Relaxed structures from a DFT study of C at the Σ3 (111)[1-10] symmetric tilt grain boundary in bcc Nb

They can include metastable forms and reference structures, such as a clean host or a free molecule. Learned potentials proposed many of the starting structures, and made any amorphous part.

A slab (Nb112, net moment 2.8 μB), relaxed in r2SCAN with the first 20 atoms held:
112
Lattice="9.3435 0 0 4.6718 8.0917 0 0 0 38.14" pbc="T T F"
Nb 2.343 2.419 16.703
Nb 7.015 2.419 16.703
Nb 4.679 6.465 16.703
Nb 9.351 6.465 16.703
Nb 4.679 3.811 17.383
Nb 9.351 3.811 17.383
Nb 7.015 7.857 17.383
Nb 11.687 7.857 17.383
Nb 4.667 1.353 18.606
Nb 9.339 1.353 18.606
Nb 7.003 5.399 18.606
Nb 11.675 5.399 18.606
Nb 2.32 0.246 19.841
Nb 6.992 0.246 19.841
Nb 4.656 4.292 19.841
Nb 9.328 4.292 19.841
Nb 2.317 2.951 20.477
Nb 6.989 2.951 20.477
Nb 4.653 6.997 20.477
Nb 9.325 6.997 20.477
Nb 4.686 3.743 6.477
Nb 9.357 3.747 6.478
Nb 7.008 7.792 6.478
Nb 11.683 7.789 6.477
Nb 4.68 1.044 7.172
Nb 9.351 1.043 7.173
Nb 7.015 5.089 7.172
Nb 11.689 5.089 7.173
Nb 2.345 2.391 7.98
Nb 7.016 2.391 7.98
Nb 4.68 6.436 7.98
Nb 9.35 6.438 7.979
Nb 4.683 3.739 9.056
Nb 9.354 3.74 9.055
Nb 7.014 7.786 9.055
Nb 11.686 7.785 9.055
Nb 4.681 1.041 9.946
Nb 9.352 1.041 9.945
Nb 7.017 5.087 9.945
Nb 11.689 5.086 9.945
Nb 2.345 2.392 10.909
Nb 7.016 2.391 10.909
Nb 4.68 6.437 10.909
Nb 9.351 6.438 10.909
Nb 4.681 3.741 11.861
Nb 9.352 3.742 11.86
Nb 7.015 7.788 11.86
Nb 11.687 7.787 11.861
Nb 4.68 1.055 12.786
Nb 9.351 1.055 12.784
Nb 7.015 5.101 12.785
Nb 11.687 5.101 12.785
Nb 2.344 2.406 13.772
Nb 7.016 2.406 13.772
Nb 4.68 6.452 13.771
Nb 9.351 6.452 13.772
Nb 4.681 3.753 14.691
Nb 9.352 3.753 14.691
Nb 7.016 7.799 14.691
Nb 11.688 7.798 14.691
Nb 4.68 1.078 15.702
Nb 9.351 1.078 15.702
Nb 7.015 5.124 15.702
Nb 11.687 5.124 15.702
Nb 4.654 1.608 21.509
Nb 9.326 1.608 21.509
Nb 6.99 5.654 21.509
Nb 11.662 5.654 21.509
Nb 2.316 0.273 22.516
Nb 6.989 0.273 22.516
Nb 4.652 4.319 22.516
Nb 9.325 4.319 22.515
Nb 2.318 2.96 23.406
Nb 6.989 2.96 23.406
Nb 4.652 7.006 23.406
Nb 9.324 7.006 23.406
Nb 4.653 1.6 24.398
Nb 9.325 1.599 24.398
Nb 6.988 5.646 24.398
Nb 11.661 5.646 24.398
Nb 2.316 0.253 25.364
Nb 6.989 0.252 25.362
Nb 4.652 4.298 25.363
Nb 9.325 4.299 25.361
Nb 2.317 2.948 26.278
Nb 6.99 2.949 26.275
Nb 4.652 6.994 26.279
Nb 9.324 6.995 26.276
Nb 4.654 1.598 27.244
Nb 9.325 1.599 27.244
Nb 6.989 5.644 27.244
Nb 11.66 5.644 27.245
Nb 2.317 0.245 28.205
Nb 6.988 0.246 28.205
Nb 4.653 4.291 28.205
Nb 9.325 4.292 28.204
Nb 2.318 2.941 29.088
Nb 6.99 2.942 29.087
Nb 4.652 6.988 29.088
Nb 9.324 6.987 29.087
Nb 4.654 1.592 30.165
Nb 9.325 1.594 30.166
Nb 6.989 5.638 30.165
Nb 11.659 5.638 30.166
Nb 2.317 0.243 30.973
Nb 6.988 0.244 30.974
Nb 4.654 4.289 30.973
Nb 9.325 4.29 30.974
Nb 2.322 2.94 31.665
Nb 6.99 2.944 31.665
Nb 4.649 6.989 31.664
Nb 9.323 6.987 31.665

A slab (Nb111, net moment 1.5 μB), relaxed in r2SCAN with the first 20 atoms held:
111
Lattice="9.3435 0 0 4.6718 8.0917 0 0 0 38.14" pbc="T T F"
Nb 2.343 2.419 16.703
Nb 7.015 2.419 16.703
Nb 4.679 6.465 16.703
Nb 9.351 6.465 16.703
Nb 4.679 3.811 17.383
Nb 9.351 3.811 17.383
Nb 7.015 7.857 17.383
Nb 11.687 7.857 17.383
Nb 4.667 1.353 18.606
Nb 9.339 1.353 18.606
Nb 7.003 5.399 18.606
Nb 11.675 5.399 18.606
Nb 2.32 0.246 19.841
Nb 6.992 0.246 19.841
Nb 4.656 4.292 19.841
Nb 9.328 4.292 19.841
Nb 2.317 2.951 20.477
Nb 6.989 2.951 20.477
Nb 4.653 6.997 20.477
Nb 9.325 6.997 20.477
Nb 4.679 3.744 6.474
Nb 9.351 3.744 6.474
Nb 7.015 7.79 6.474
Nb 11.686 7.79 6.474
Nb 4.679 1.042 7.17
Nb 9.351 1.042 7.17
Nb 7.015 5.089 7.17
Nb 11.687 5.089 7.17
Nb 2.343 2.391 7.977
Nb 7.015 2.391 7.977
Nb 4.679 6.437 7.977
Nb 9.351 6.437 7.977
Nb 4.68 3.739 9.053
Nb 9.351 3.739 9.053
Nb 7.015 7.785 9.053
Nb 11.687 7.785 9.053
Nb 4.679 1.04 9.943
Nb 9.351 1.04 9.943
Nb 7.015 5.086 9.943
Nb 11.687 5.086 9.943
Nb 2.343 2.391 10.907
Nb 7.015 2.391 10.908
Nb 4.679 6.437 10.907
Nb 9.351 6.437 10.907
Nb 4.679 3.741 11.86
Nb 9.351 3.741 11.86
Nb 7.015 7.787 11.861
Nb 11.687 7.787 11.86
Nb 4.679 1.055 12.784
Nb 9.35 1.055 12.784
Nb 7.015 5.1 12.784
Nb 11.687 5.101 12.784
Nb 2.343 2.406 13.771
Nb 7.015 2.406 13.772
Nb 4.679 6.452 13.771
Nb 9.351 6.452 13.771
Nb 4.681 3.753 14.691
Nb 9.352 3.753 14.691
Nb 7.016 7.798 14.69
Nb 11.688 7.798 14.692
Nb 4.679 1.079 15.702
Nb 9.351 1.079 15.702
Nb 7.015 5.125 15.701
Nb 11.687 5.124 15.701
Nb 4.653 1.606 21.507
Nb 9.327 1.606 21.507
Nb 6.99 5.655 21.506
Nb 11.662 5.652 21.521
Nb 2.317 0.272 22.511
Nb 6.988 0.275 22.521
Nb 4.659 4.314 22.521
Nb 9.319 4.314 22.521
Nb 2.317 2.946 23.405
Nb 6.989 2.958 23.404
Nb 4.662 7.008 23.406
Nb 9.316 7.008 23.406
Nb 4.653 1.596 24.404
Nb 9.324 1.596 24.404
Nb 6.989 5.644 24.404
Nb 11.661 5.642 24.392
Nb 2.317 0.25 25.378
Nb 6.988 0.252 25.363
Nb 4.656 4.294 25.361
Nb 9.321 4.294 25.361
Nb 2.317 2.909 26.268
Nb 6.989 2.944 26.292
Nb 4.683 7.009 26.27
Nb 9.294 7.009 26.271
Nb 11.66 5.64 27.166
Nb 4.638 1.587 27.264
Nb 9.339 1.587 27.264
Nb 6.989 5.658 27.265
Nb 6.989 0.272 28.18
Nb 4.677 4.275 28.181
Nb 9.3 4.275 28.181
Nb 2.317 0.243 28.434
Nb 2.317 2.992 29.031
Nb 4.61 6.962 29.028
Nb 9.368 6.961 29.029
Nb 6.988 2.938 29.053
Nb 4.63 1.581 30.142
Nb 9.347 1.581 30.142
Nb 11.66 5.637 30.133
Nb 6.989 5.66 30.139
Nb 6.989 0.195 30.981
Nb 4.614 4.316 30.982
Nb 9.363 4.315 30.983
Nb 2.316 2.716 31.507
Nb 4.878 7.118 31.496
Nb 9.102 7.116 31.496
Nb 6.988 2.933 31.591

A slab (CNb111, net moment 1.5 μB), relaxed in r2SCAN with the first 20 atoms held:
112
Lattice="9.3435 0 0 4.6718 8.0917 0 0 0 38.14" pbc="T T F"
Nb 2.343 2.419 16.703
Nb 7.015 2.419 16.703
Nb 4.679 6.465 16.703
Nb 9.351 6.465 16.703
Nb 4.68 3.811 17.383
Nb 9.351 3.811 17.383
Nb 7.015 7.857 17.383
Nb 11.687 7.857 17.383
Nb 4.667 1.353 18.606
Nb 9.339 1.353 18.606
Nb 7.003 5.399 18.606
Nb 11.675 5.399 18.606
Nb 2.32 0.246 19.841
Nb 6.992 0.246 19.841
Nb 4.656 4.292 19.841
Nb 9.328 4.292 19.841
Nb 2.317 2.951 20.477
Nb 6.989 2.951 20.477
Nb 4.653 6.997 20.477
Nb 9.325 6.997 20.477
Nb 4.68 3.744 6.477
Nb 9.351 3.744 6.476
Nb 7.016 7.79 6.476
Nb 11.687 7.789 6.476
Nb 4.679 1.042 7.171
Nb 9.352 1.042 7.171
Nb 7.016 5.088 7.171
Nb 11.687 5.088 7.171
Nb 2.344 2.39 7.979
Nb 7.016 2.39 7.978
Nb 4.68 6.436 7.979
Nb 9.351 6.436 7.978
Nb 4.68 3.738 9.055
Nb 9.352 3.738 9.055
Nb 7.016 7.784 9.055
Nb 11.687 7.784 9.055
Nb 4.68 1.04 9.945
Nb 9.352 1.039 9.945
Nb 7.016 5.085 9.945
Nb 11.688 5.085 9.945
Nb 2.344 2.39 10.909
Nb 7.016 2.39 10.909
Nb 4.68 6.436 10.909
Nb 9.351 6.436 10.909
Nb 4.68 3.74 11.861
Nb 9.351 3.74 11.861
Nb 7.016 7.786 11.863
Nb 11.687 7.786 11.861
Nb 4.68 1.054 12.786
Nb 9.351 1.054 12.786
Nb 7.016 5.099 12.785
Nb 11.687 5.1 12.787
Nb 2.344 2.405 13.772
Nb 7.016 2.405 13.773
Nb 4.68 6.451 13.772
Nb 9.352 6.451 13.773
Nb 4.681 3.752 14.693
Nb 9.352 3.752 14.693
Nb 7.016 7.798 14.691
Nb 11.688 7.798 14.693
Nb 4.679 1.078 15.703
Nb 9.351 1.078 15.704
Nb 7.015 5.125 15.703
Nb 11.688 5.124 15.702
Nb 4.65 1.606 21.502
Nb 9.325 1.609 21.493
Nb 6.987 5.658 21.503
Nb 11.663 5.652 21.504
Nb 2.308 0.278 22.507
Nb 6.987 0.275 22.523
Nb 4.659 4.315 22.52
Nb 9.321 4.319 22.524
Nb 2.322 2.95 23.421
Nb 6.989 2.959 23.406
Nb 4.659 7.003 23.422
Nb 9.31 7.012 23.411
Nb 4.653 1.593 24.394
Nb 9.317 1.604 24.392
Nb 6.992 5.648 24.393
Nb 11.665 5.643 24.374
Nb 6.987 0.245 25.346
Nb 9.33 4.302 25.345
Nb 2.3 0.262 25.372
Nb 4.665 4.293 25.361
Nb 2.31 2.92 26.266
Nb 7.003 2.938 26.291
Nb 4.672 7.014 26.269
Nb 9.309 7.001 26.267
Nb 4.613 1.586 27.228
Nb 9.331 1.592 27.245
Nb 11.695 5.622 27.188
Nb 6.979 5.683 27.229
Nb 6.979 0.254 28.176
Nb 4.708 4.259 28.208
Nb 9.312 4.295 28.175
Nb 2.264 0.275 28.571
Nb 6.977 2.948 29.052
Nb 2.326 3.026 29.137
Nb 4.582 6.933 29.141
Nb 9.413 6.937 29.059
Nb 4.732 1.461 30.087
Nb 9.242 1.639 30.099
Nb 7.141 5.636 30.089
Nb 11.655 5.637 30.096
C 7.85 7.838 30.534
Nb 4.675 4.273 30.927
Nb 7.069 0.155 31.001
Nb 9.44 4.265 31.002
Nb 2.435 1.65 31.42
Nb 5.831 7.53 31.421
Nb 6.857 3.017 31.616
Nb 9.423 6.93 31.734

A slab (Nb111, net moment 1.5 μB), relaxed in r2SCAN with the first 20 atoms held:
111
Lattice="9.3435 0 0 4.6718 8.0917 0 0 0 38.14" pbc="T T F"
Nb 2.343 2.419 16.703
Nb 7.015 2.419 16.703
Nb 4.679 6.465 16.703
Nb 9.351 6.465 16.703
Nb 4.68 3.811 17.383
Nb 9.351 3.811 17.383
Nb 7.015 7.857 17.383
Nb 11.687 7.857 17.383
Nb 4.667 1.353 18.606
Nb 9.339 1.353 18.606
Nb 7.003 5.399 18.606
Nb 11.675 5.399 18.606
Nb 2.32 0.246 19.841
Nb 6.992 0.246 19.841
Nb 4.656 4.292 19.841
Nb 9.328 4.292 19.841
Nb 2.317 2.951 20.477
Nb 6.989 2.951 20.477
Nb 4.653 6.997 20.477
Nb 9.325 6.997 20.477
Nb 4.679 3.742 6.477
Nb 9.351 3.742 6.477
Nb 7.015 7.788 6.477
Nb 11.687 7.788 6.477
Nb 4.679 1.04 7.172
Nb 9.352 1.04 7.172
Nb 7.016 5.087 7.172
Nb 11.687 5.086 7.172
Nb 2.344 2.389 7.979
Nb 7.016 2.389 7.979
Nb 4.68 6.435 7.979
Nb 9.351 6.435 7.979
Nb 4.68 3.737 9.056
Nb 9.351 3.737 9.056
Nb 7.016 7.783 9.056
Nb 11.687 7.783 9.056
Nb 4.68 1.038 9.946
Nb 9.352 1.038 9.946
Nb 7.016 5.084 9.946
Nb 11.687 5.084 9.946
Nb 2.344 2.389 10.909
Nb 7.016 2.389 10.91
Nb 4.68 6.435 10.909
Nb 9.351 6.435 10.909
Nb 4.68 3.739 11.862
Nb 9.351 3.739 11.862
Nb 7.015 7.785 11.864
Nb 11.687 7.785 11.862
Nb 4.68 1.053 12.787
Nb 9.351 1.053 12.787
Nb 7.015 5.098 12.786
Nb 11.687 5.099 12.787
Nb 2.344 2.404 13.772
Nb 7.016 2.404 13.773
Nb 4.68 6.45 13.773
Nb 9.351 6.45 13.773
Nb 4.68 3.752 14.694
Nb 9.352 3.752 14.694
Nb 7.016 7.798 14.693
Nb 11.688 7.797 14.694
Nb 4.68 1.078 15.704
Nb 9.351 1.078 15.704
Nb 7.016 5.125 15.703
Nb 11.687 5.123 15.702
Nb 4.651 1.604 21.496
Nb 9.329 1.604 21.497
Nb 6.99 5.658 21.497
Nb 11.662 5.651 21.498
Nb 2.317 0.272 22.51
Nb 6.989 0.273 22.521
Nb 4.655 4.316 22.522
Nb 9.322 4.316 22.522
Nb 2.317 2.942 23.418
Nb 6.989 2.958 23.399
Nb 4.664 7.008 23.42
Nb 9.314 7.008 23.42
Nb 4.651 1.597 24.389
Nb 9.327 1.597 24.389
Nb 6.989 5.646 24.391
Nb 11.661 5.644 24.371
Nb 6.989 0.252 25.343
Nb 4.654 4.297 25.343
Nb 9.324 4.297 25.343
Nb 2.317 0.251 25.395
Nb 2.317 2.928 26.264
Nb 6.989 2.945 26.273
Nb 4.668 7.001 26.267
Nb 9.31 7.001 26.267
Nb 4.603 1.568 27.225
Nb 9.375 1.568 27.225
Nb 11.661 5.64 27.198
Nb 6.989 5.699 27.223
Nb 6.989 0.284 28.17
Nb 4.687 4.27 28.172
Nb 9.291 4.27 28.172
Nb 2.318 0.243 28.778
Nb 6.989 2.941 29.008
Nb 2.318 3.021 29.125
Nb 4.58 6.944 29.128
Nb 9.399 6.944 29.128
Nb 4.707 1.621 30.057
Nb 9.272 1.621 30.057
Nb 6.989 5.577 30.056
Nb 11.661 5.633 30.055
Nb 6.99 0.18 30.922
Nb 4.606 4.315 30.925
Nb 9.373 4.315 30.925
Nb 2.318 1.835 31.523
Nb 5.61 7.535 31.522
Nb 8.369 7.536 31.522
Nb 6.99 2.942 31.564

A slab (Nb112, net moment 0.3 μB), relaxed in r2SCAN with the first 20 atoms held:
112
Lattice="9.3435 0 0 4.6718 8.0917 0 0 0 38.14" pbc="T T F"
Nb 2.343 2.419 16.703
Nb 7.015 2.419 16.703
Nb 4.679 6.465 16.703
Nb 9.351 6.465 16.703
Nb 4.68 3.811 17.383
Nb 9.351 3.811 17.383
Nb 7.015 7.857 17.383
Nb 11.687 7.857 17.383
Nb 4.667 1.353 18.606
Nb 9.339 1.353 18.606
Nb 7.003 5.399 18.606
Nb 11.675 5.399 18.606
Nb 2.32 0.246 19.841
Nb 6.992 0.246 19.841
Nb 4.656 4.292 19.841
Nb 9.328 4.292 19.841
Nb 2.317 2.951 20.477
Nb 6.989 2.951 20.477
Nb 4.653 6.997 20.477
Nb 9.325 6.997 20.477
Nb 4.679 3.745 6.474
Nb 9.351 3.745 6.474
Nb 7.015 7.791 6.474
Nb 11.687 7.791 6.474
Nb 4.679 1.043 7.17
Nb 9.351 1.043 7.17
Nb 7.015 5.089 7.17
Nb 11.687 5.089 7.17
Nb 2.344 2.391 7.977
Nb 7.015 2.391 7.977
Nb 4.679 6.437 7.977
Nb 9.351 6.437 7.977
Nb 4.679 3.739 9.053
Nb 9.351 3.739 9.053
Nb 7.015 7.785 9.053
Nb 11.687 7.785 9.053
Nb 4.68 1.041 9.944
Nb 9.351 1.041 9.944
Nb 7.016 5.087 9.944
Nb 11.687 5.087 9.944
Nb 2.344 2.392 10.908
Nb 7.015 2.392 10.908
Nb 4.679 6.437 10.908
Nb 9.351 6.437 10.908
Nb 4.679 3.741 11.86
Nb 9.351 3.741 11.86
Nb 7.015 7.787 11.86
Nb 11.687 7.787 11.86
Nb 4.679 1.055 12.784
Nb 9.351 1.055 12.784
Nb 7.015 5.101 12.784
Nb 11.687 5.101 12.784
Nb 2.344 2.406 13.772
Nb 7.015 2.406 13.771
Nb 4.68 6.452 13.771
Nb 9.351 6.452 13.772
Nb 4.68 3.752 14.691
Nb 9.352 3.752 14.691
Nb 7.016 7.798 14.691
Nb 11.688 7.798 14.691
Nb 4.679 1.078 15.702
Nb 9.351 1.078 15.702
Nb 7.016 5.124 15.702
Nb 11.687 5.124 15.702
Nb 4.654 1.608 21.509
Nb 9.325 1.608 21.509
Nb 6.989 5.654 21.509
Nb 11.661 5.654 21.509
Nb 2.316 0.274 22.516
Nb 6.988 0.274 22.516
Nb 4.652 4.32 22.516
Nb 9.324 4.32 22.516
Nb 2.316 2.961 23.406
Nb 6.988 2.961 23.406
Nb 4.652 7.006 23.406
Nb 9.323 7.006 23.406
Nb 4.651 1.6 24.398
Nb 9.323 1.6 24.398
Nb 6.987 5.646 24.398
Nb 11.659 5.646 24.398
Nb 2.315 0.253 25.363
Nb 6.986 0.253 25.363
Nb 4.651 4.299 25.363
Nb 9.322 4.299 25.363
Nb 2.314 2.948 26.277
Nb 6.986 2.948 26.278
Nb 4.65 6.994 26.277
Nb 9.322 6.994 26.277
Nb 4.65 1.599 27.246
Nb 9.322 1.599 27.246
Nb 6.986 5.645 27.246
Nb 11.658 5.644 27.246
Nb 2.314 0.246 28.207
Nb 6.986 0.246 28.207
Nb 4.65 4.292 28.207
Nb 9.321 4.292 28.207
Nb 2.313 2.942 29.089
Nb 6.985 2.943 29.089
Nb 4.65 6.988 29.089
Nb 9.321 6.988 29.089
Nb 4.649 1.594 30.168
Nb 9.32 1.594 30.168
Nb 6.985 5.64 30.168
Nb 11.656 5.64 30.168
Nb 2.313 0.246 30.976
Nb 6.984 0.246 30.976
Nb 4.649 4.291 30.976
Nb 9.32 4.292 30.976
Nb 2.312 2.944 31.667
Nb 6.984 2.944 31.668
Nb 4.649 6.99 31.667
Nb 9.321 6.99 31.667

A slab (CNb112, net moment 1.6 μB), relaxed in r2SCAN with the first 20 atoms held:
113
Lattice="9.3435 0 0 4.6718 8.0917 0 0 0 38.14" pbc="T T F"
Nb 2.343 2.419 16.703
Nb 7.015 2.419 16.703
Nb 4.679 6.465 16.703
Nb 9.351 6.465 16.703
Nb 4.68 3.811 17.383
Nb 9.351 3.811 17.383
Nb 7.015 7.857 17.383
Nb 11.687 7.857 17.383
Nb 4.667 1.353 18.606
Nb 9.339 1.353 18.606
Nb 7.003 5.399 18.606
Nb 11.675 5.399 18.606
Nb 2.32 0.246 19.841
Nb 6.992 0.246 19.841
Nb 4.656 4.292 19.841
Nb 9.328 4.292 19.841
Nb 2.317 2.951 20.477
Nb 6.989 2.951 20.477
Nb 4.653 6.997 20.477
Nb 9.325 6.997 20.477
Nb 4.679 3.744 6.473
Nb 9.351 3.745 6.474
Nb 7.014 7.79 6.474
Nb 11.687 7.79 6.474
Nb 4.679 1.043 7.17
Nb 9.351 1.043 7.17
Nb 7.015 5.089 7.17
Nb 11.687 5.089 7.17
Nb 2.344 2.391 7.977
Nb 7.015 2.391 7.977
Nb 4.679 6.436 7.977
Nb 9.351 6.437 7.979
Nb 4.68 3.739 9.053
Nb 9.351 3.739 9.054
Nb 7.015 7.785 9.054
Nb 11.687 7.785 9.054
Nb 4.679 1.04 9.944
Nb 9.351 1.041 9.945
Nb 7.015 5.087 9.944
Nb 11.687 5.086 9.944
Nb 2.344 2.392 10.908
Nb 7.015 2.392 10.908
Nb 4.679 6.437 10.908
Nb 9.351 6.437 10.908
Nb 4.679 3.741 11.861
Nb 9.351 3.741 11.861
Nb 7.015 7.787 11.861
Nb 11.687 7.787 11.861
Nb 4.679 1.055 12.785
Nb 9.351 1.055 12.784
Nb 7.015 5.101 12.785
Nb 11.687 5.101 12.785
Nb 2.344 2.406 13.772
Nb 7.015 2.406 13.771
Nb 4.679 6.452 13.772
Nb 9.351 6.452 13.772
Nb 4.68 3.753 14.692
Nb 9.352 3.752 14.691
Nb 7.016 7.799 14.691
Nb 11.688 7.799 14.691
Nb 4.679 1.078 15.702
Nb 9.351 1.079 15.702
Nb 7.015 5.125 15.703
Nb 11.688 5.125 15.703
Nb 4.654 1.603 21.5
Nb 9.326 1.609 21.513
Nb 6.997 5.652 21.512
Nb 11.655 5.652 21.512
Nb 2.322 0.275 22.517
Nb 6.983 0.275 22.517
Nb 4.653 4.318 22.517
Nb 9.324 4.305 22.518
Nb 2.315 2.949 23.414
Nb 6.99 2.949 23.414
Nb 4.653 7.024 23.399
Nb 9.325 6.991 23.413
Nb 4.653 1.585 24.391
Nb 9.325 1.595 24.431
Nb 6.993 5.652 24.391
Nb 11.656 5.652 24.391
Nb 4.653 4.304 25.287
Nb 2.35 0.273 25.38
Nb 6.955 0.273 25.381
Nb 9.324 4.267 25.378
Nb 2.33 2.94 26.295
Nb 6.975 2.94 26.295
Nb 9.324 6.959 26.302
Nb 4.653 7.054 26.254
Nb 7.032 5.66 27.232
Nb 11.617 5.66 27.231
Nb 9.324 1.616 27.3
Nb 4.653 1.591 27.377
Nb 4.653 4.545 28.02
Nb 9.325 4.233 28.222
Nb 2.324 0.203 28.26
Nb 6.981 0.204 28.26
Nb 4.653 7.032 29.118
C 4.653 2.817 29.187
Nb 2.414 2.87 29.169
Nb 6.892 2.87 29.169
Nb 9.325 6.867 29.161
Nb 9.325 1.513 30.237
Nb 6.955 5.581 30.192
Nb 11.694 5.581 30.191
Nb 4.653 1.256 30.553
Nb 4.653 4.163 30.927
Nb 9.325 4.185 30.965
Nb 2.251 0.103 31.091
Nb 7.056 0.103 31.092
Nb 2.287 2.848 31.765
Nb 7.018 2.846 31.766
Nb 9.326 6.707 31.791
Nb 4.652 6.956 31.768

A slab (Nb112, net moment 2.9 μB), relaxed in r2SCAN with the first 20 atoms held:
112
Lattice="9.3435 0 0 4.6718 8.0917 0 0 0 38.14" pbc="T T F"
Nb 2.343 2.419 16.703
Nb 7.015 2.419 16.703
Nb 4.679 6.465 16.703
Nb 9.351 6.465 16.703
Nb 4.68 3.811 17.383
Nb 9.351 3.811 17.383
Nb 7.015 7.857 17.383
Nb 11.687 7.857 17.383
Nb 4.667 1.353 18.606
Nb 9.339 1.353 18.606
Nb 7.003 5.399 18.606
Nb 11.675 5.399 18.606
Nb 2.32 0.246 19.841
Nb 6.992 0.246 19.841
Nb 4.656 4.292 19.841
Nb 9.328 4.292 19.841
Nb 2.317 2.951 20.477
Nb 6.989 2.951 20.477
Nb 4.653 6.997 20.477
Nb 9.325 6.997 20.477
Nb 4.679 3.744 6.472
Nb 9.351 3.744 6.472
Nb 7.015 7.79 6.472
Nb 11.687 7.79 6.472
Nb 4.679 1.043 7.169
Nb 9.351 1.043 7.169
Nb 7.015 5.089 7.169
Nb 11.687 5.089 7.169
Nb 2.343 2.391 7.977
Nb 7.015 2.391 7.977
Nb 4.679 6.437 7.977
Nb 9.351 6.437 7.977
Nb 4.679 3.739 9.053
Nb 9.351 3.739 9.053
Nb 7.015 7.785 9.053
Nb 11.687 7.785 9.053
Nb 4.679 1.041 9.944
Nb 9.351 1.04 9.944
Nb 7.015 5.086 9.944
Nb 11.687 5.086 9.944
Nb 2.343 2.391 10.908
Nb 7.015 2.391 10.908
Nb 4.679 6.437 10.908
Nb 9.351 6.437 10.908
Nb 4.679 3.741 11.861
Nb 9.351 3.741 11.861
Nb 7.015 7.787 11.861
Nb 11.687 7.787 11.861
Nb 4.679 1.055 12.785
Nb 9.351 1.055 12.785
Nb 7.015 5.101 12.785
Nb 11.687 5.101 12.785
Nb 2.344 2.406 13.772
Nb 7.015 2.406 13.771
Nb 4.679 6.452 13.772
Nb 9.351 6.452 13.772
Nb 4.68 3.752 14.691
Nb 9.352 3.752 14.691
Nb 7.016 7.798 14.691
Nb 11.688 7.798 14.691
Nb 4.679 1.078 15.702
Nb 9.351 1.078 15.702
Nb 7.016 5.124 15.702
Nb 11.687 5.124 15.702
Nb 4.654 1.608 21.507
Nb 9.326 1.609 21.508
Nb 6.99 5.655 21.509
Nb 11.662 5.655 21.509
Nb 2.317 0.274 22.517
Nb 6.988 0.274 22.517
Nb 4.653 4.32 22.517
Nb 9.324 4.32 22.517
Nb 2.318 2.961 23.406
Nb 6.988 2.961 23.406
Nb 4.653 7.007 23.407
Nb 9.325 7.005 23.406
Nb 4.653 1.599 24.398
Nb 9.325 1.6 24.398
Nb 6.989 5.645 24.399
Nb 11.661 5.645 24.399
Nb 2.317 0.252 25.363
Nb 6.988 0.252 25.363
Nb 4.653 4.298 25.366
Nb 9.324 4.297 25.366
Nb 2.318 2.946 26.28
Nb 6.987 2.946 26.28
Nb 4.653 6.994 26.276
Nb 9.324 6.992 26.278
Nb 4.653 1.597 27.249
Nb 9.324 1.597 27.248
Nb 6.988 5.643 27.247
Nb 11.661 5.643 27.247
Nb 2.317 0.243 28.207
Nb 6.989 0.243 28.207
Nb 4.653 4.29 28.21
Nb 9.325 4.29 28.208
Nb 2.317 2.94 29.092
Nb 6.989 2.94 29.092
Nb 4.653 6.987 29.088
Nb 9.325 6.987 29.091
Nb 4.653 1.593 30.172
Nb 9.325 1.593 30.17
Nb 6.989 5.639 30.169
Nb 11.661 5.639 30.169
Nb 2.317 0.244 30.979
Nb 6.989 0.244 30.979
Nb 4.653 4.292 30.98
Nb 9.325 4.292 30.979
Nb 2.319 2.944 31.672
Nb 6.987 2.943 31.672
Nb 4.653 6.993 31.668
Nb 9.325 6.986 31.671
